Relaxed crystal structures

P2S7 (P-1), relaxed in r2SCAN+D4:
{"group": "P-1", "cell": {"a": 6.045, "b": 6.509, "c": 11.186, "alpha": 82.78, "beta": 89.58, "gamma": 85.35}, "sites": [["P", "2i", 0.0543, 0.1692, 0.0643], ["P", "2i", 0.3698, 0.1968, 0.5057], ["S", "2i", 0.1549, 0.8475, 0.0859], ["S", "2i", 0.1488, 0.7728, 0.7876], ["S", "2i", 0.2432, 0.2496, 0.6763], ["S", "2i", 0.2824, 0.3605, 0.0494], ["S", "2i", 0.2724, 0.4295, 0.3904], ["S", "2i", 0.2851, 0.8988, 0.4731], ["S", "2i", 0.3738, 0.9926, 0.7863]]}

ThHf2S6 (P-31m), relaxed in r2SCAN+D4:
{"group": "P-31m", "cell": {"a": 6.644, "c": 5.953}, "sites": [["Th", "1a", 0, 0, 0], ["Hf", "2c", "1/3", "2/3", 0], ["S", "6k", 0.3583, 0, 0.2373]]}

Sc4Hf3S12 (C2/m), relaxed in r2SCAN+D4:
{"group": "C2/m", "cell": {"a": 6.349, "b": 11.092, "c": 12.016, "beta": 100.06}, "sites": [["Hf", "2a", 0, 0, 0], ["Hf", "4i", 0.4191, 0, 0.2618], ["Sc", "8j", 0.4211, 0.3344, 0.2571], ["S", "4i", 0.7177, 0, 0.1259], ["S", "8j", 0.2077, 0.1593, 0.125], ["S", "4i", 0.1292, 0, 0.3718], ["S", "8j", 0.621, 0.1652, 0.3673]]}

Sc4Hf3S12 (C2/m), relaxed in r2SCAN+rVV10:
{"group": "C2/m", "cell": {"a": 6.34, "b": 11.075, "c": 11.954, "beta": 100.11}, "sites": [["Hf", "2a", 0, 0, 0], ["Hf", "4i", 0.4196, 0, 0.263], ["Sc", "8j", 0.4213, 0.3343, 0.2582], ["S", "4i", 0.7169, 0, 0.1261], ["S", "8j", 0.2081, 0.1597, 0.1252], ["S", "4i", 0.1297, 0, 0.3737], ["S", "8j", 0.6218, 0.1652, 0.3695]]}

AlS (P63/mmc), relaxed in r2SCAN+D4:
{"group": "P6_3/mmc", "cell": {"a": 3.562, "c": 15.964}, "sites": [["Al", "4f", "1/3", "2/3", 0.169], ["S", "4f", "1/3", "2/3", 0.6036]]}

Al4HfS8 (P2/m), relaxed in r2SCAN+D4:
{"group": "P2/m", "cell": {"a": 6.242, "b": 3.67, "c": 12.312, "beta": 90.46}, "sites": [["Hf", "1a", 0, 0, 0], ["S", "2m", 0.3236, 0, 0.115], ["S", "2n", 0.8101, 0.5, 0.1088], ["Al", "2m", 0.3278, 0, 0.2873], ["Al", "2n", 0.8423, 0.5, 0.2868], ["S", "2m", 0.6723, 0, 0.3606], ["S", "2n", 0.1704, 0.5, 0.3708]]}

Al2HfS4 (P63/mmc), relaxed in r2SCAN+D4:
{"group": "P6_3/mmc", "cell": {"a": 3.586, "c": 25.375}, "sites": [["Hf", "2b", 0, 0, 0.25], ["S", "4f", "1/3", "2/3", 0.1893], ["Al", "4f", "1/3", "2/3", 0.1035], ["S", "4f", "1/3", "2/3", 0.5651]]}

ZnAl2S4 (P-3m1), relaxed in r2SCAN+D4:
{"group": "P-3m1", "cell": {"a": 3.654, "c": 12.149}, "sites": [["Zn", "1a", 0, 0, 0], ["S", "2d", "1/3", "2/3", 0.1076], ["Al", "2d", "1/3", "2/3", 0.2854], ["S", "2d", "1/3", "2/3", 0.6353]]}

Al2GeS4 (P-3m1), relaxed in r2SCAN+D4:
{"group": "P-3m1", "cell": {"a": 3.704, "c": 12.514}, "sites": [["Ge", "1a", 0, 0, 0], ["S", "2d", "1/3", "2/3", 0.1221], ["Al", "2d", "1/3", "2/3", 0.2949], ["S", "2d", "1/3", "2/3", 0.6307]]}

GeS (Fm-3m), relaxed in r2SCAN+D4:
{"group": "Fm-3m", "cell": {"a": 5.37}, "sites": [["Ge", "4a", 0, 0, 0], ["S", "4b", 0.5, 0.5, 0.5]]}

HfS2 (P63mc), relaxed in r2SCAN+D4:
{"group": "P6_3mc", "cell": {"a": 3.639, "c": 12.063}, "sites": [["Hf", "2b", "1/3", "2/3", 0], ["S", "2a", 0, 0, 0.1189], ["S", "2b", "1/3", "2/3", 0.3812]]}

HfS2 (Fd-3m), relaxed in r2SCAN+D4:
{"group": "Fd-3m", "origin": 2, "cell": {"a": 10.312}, "sites": [["Hf", "16d", 0.5, 0.5, 0.5], ["S", "32e", 0.2533, 0.2533, 0.2533]]}
